Relaxed structures: P-31m CaSb2O6(11-20) on P42/mnm SnO2(100)

2 cells of CaSb2O6(11-20) on 6 of SnO2(100), with [1-100] along [010]; the film is strained by +4.5% and −3.6% in the plane and −1.1% along its normal. The learned potential PET-MAD placed the film on the substrate, for up to three pairs of terminations. DFT then relaxed up to 6 Å on each side of the interface, with the rest of the substrate held and the rest of the film rigid, and the same atoms of each slab alone.

The strained slab of P-31m CaSb2O6(11-20) alone (14 Ca, 84 O and 28 Sb atoms), relaxed in r2SCAN+rVV10:
126
Lattice="0 9.5039 0 -9.6145 0 0 0 0 30.72" pbc="T T F"
O -5.471 1.052 6.593
O -0.665 1.051 6.593
O -5.471 4.71 6.593
O -0.665 4.71 6.593
O -5.672 7.633 6.884
O -0.865 7.632 6.884
Ca -6.612 2.881 7.461
Ca -1.806 2.88 7.461
Sb -9.506 6.065 7.602
Sb -4.699 6.066 7.602
Sb -9.507 9.198 7.602
Sb -4.699 9.199 7.602
O -8.287 7.632 8.105
O -3.479 7.633 8.106
O -8.188 1.027 8.459
O -3.379 1.027 8.46
O -8.186 4.735 8.46
O -3.379 4.735 8.46
O -5.546 5.88 9.35
O -5.546 9.386 9.35
O -0.739 9.386 9.349
O -0.738 5.879 9.35
O -5.44 2.881 9.458
O -0.632 2.881 9.458
Sb -9.179 1.318 10.157
Sb -4.372 1.318 10.158
Sb -9.179 4.443 10.158
Sb -4.372 4.444 10.157
Ca -6.893 7.633 10.169
Ca -2.086 7.633 10.17
O -8.092 2.88 10.797
O -3.285 2.881 10.797
O -8.112 5.858 11.11
O -3.305 5.858 11.11
O -8.113 9.408 11.11
O -3.306 9.407 11.11
O -5.427 1.146 11.83
O -0.619 1.146 11.83
O -5.425 4.616 11.83
O -0.618 4.616 11.83
O -5.452 7.632 12.078
O -0.645 7.632 12.078
Ca -6.787 2.881 12.761
Ca -1.98 2.881 12.761
Sb -9.189 6.07 12.759
Sb -4.382 6.07 12.759
Sb -9.191 9.195 12.759
Sb -4.384 9.195 12.759
O -8.122 7.634 13.443
O -3.315 7.634 13.443
O -8.112 1.111 13.703
O -3.304 1.111 13.703
O -8.111 4.651 13.704
O -3.304 4.651 13.704
O -5.461 5.863 14.412
O -0.653 5.863 14.412
O -5.459 9.402 14.414
O -0.652 9.402 14.414
O -5.452 2.881 14.675
O -0.645 2.881 14.675
Sb -9.189 1.318 15.357
Sb -4.382 1.318 15.357
Sb -9.191 4.443 15.357
Sb -4.384 4.443 15.357
Ca -6.787 7.633 15.358
Ca -1.98 7.633 15.358
O -8.122 2.882 16.04
O -3.315 2.882 16.04
O -8.112 5.863 16.301
O -3.304 5.863 16.301
O -8.111 9.403 16.301
O -3.304 9.403 16.301
O -5.461 1.111 17.01
O -0.653 1.111 17.01
O -5.459 4.65 17.011
O -0.652 4.65 17.011
O -5.452 7.632 17.273
O -0.645 7.632 17.273
Ca -6.787 2.881 17.956
Ca -1.98 2.881 17.956
Sb -9.189 6.07 17.954
Sb -4.382 6.07 17.954
Sb -9.191 9.195 17.954
Sb -4.384 9.195 17.954
O -8.122 7.634 18.638
O -3.315 7.634 18.638
O -8.112 1.111 18.898
O -3.304 1.111 18.898
O -8.111 4.651 18.899
O -3.304 4.651 18.899
O -5.454 5.856 19.61
O -0.647 5.856 19.61
O -5.456 9.409 19.61
O -0.648 9.409 19.61
O -5.449 2.88 19.897
O -0.642 2.88 19.897
Ca -6.679 7.631 20.549
Ca -1.872 7.631 20.549
Sb -9.184 1.313 20.564
Sb -4.376 1.313 20.564
Sb -9.184 4.447 20.564
Sb -4.377 4.447 20.564
O -8.108 2.881 21.256
O -3.301 2.881 21.256
O -8.022 5.887 21.383
O -3.214 5.887 21.383
O -8.021 9.377 21.383
O -3.213 9.377 21.383
O -5.377 1.039 22.264
O -0.57 1.039 22.264
O -5.376 4.721 22.266
O -0.569 4.721 22.266
O -5.278 7.633 22.607
O -0.471 7.633 22.607
Sb -8.873 6.061 23.135
Sb -4.066 6.061 23.135
Sb -8.873 9.202 23.134
Sb -4.066 9.202 23.134
Ca -6.949 2.879 23.255
Ca -2.142 2.879 23.255
O -7.932 7.633 23.902
O -3.124 7.633 23.902
O -8.093 1.059 24.144
O -3.286 1.059 24.144
O -8.089 4.698 24.138
O -3.281 4.698 24.138
